Relaxed crystal structures

YRhC2 (Amm2), relaxed in r2SCAN:
{"group": "Amm2", "cell": {"a": 3.521, "b": 4.666, "c": 6.495}, "sites": [["Y", "2a", 0, 0, 0], ["Rh", "2b", 0.5, 0, 0.6242], ["C", "4e", 0.5, 0.144, 0.3128]]}

ThRuC2 (Amm2), relaxed in r2SCAN:
{"group": "Amm2", "cell": {"a": 3.713, "b": 4.664, "c": 6.684}, "sites": [["Th", "2a", 0, 0, 0], ["Ru", "2b", 0.5, 0, 0.6165], ["C", "4e", 0.5, 0.1475, 0.3116]]}

YIrC2 (Amm2), relaxed in r2SCAN:
{"group": "Amm2", "cell": {"a": 3.595, "b": 4.611, "c": 6.542}, "sites": [["Y", "2a", 0, 0, 0], ["Ir", "2b", 0.5, 0, 0.625], ["C", "4e", 0.5, 0.1479, 0.318]]}

MoReBC (P3m1), relaxed in r2SCAN:
{"group": "P3m1", "cell": {"a": 2.901, "c": 5.766}, "sites": [["Mo", "1a", 0, 0, 0], ["Re", "1a", 0, 0, 0.489], ["C", "1b", "1/3", "2/3", 0.2513], ["B", "1b", "1/3", "2/3", 0.7352]]}

MoC (R3m), relaxed in r2SCAN:
{"group": "R3m", "cell": {"a": 2.963, "c": 16.343}, "sites": [["Mo", "3a", 0, 0, 0], ["Mo", "3a", 0, 0, 0.1701], ["C", "3a", 0, 0, 0.7521], ["C", "3a", 0, 0, 0.5867]]}

YIrC2 (Amm2), relaxed in PBEsol:
{"group": "Amm2", "cell": {"a": 3.535, "b": 4.618, "c": 6.469}, "sites": [["Y", "2a", 0, 0, 0], ["Ir", "2b", 0.5, 0, 0.6228], ["C", "4e", 0.5, 0.1486, 0.3139]]}
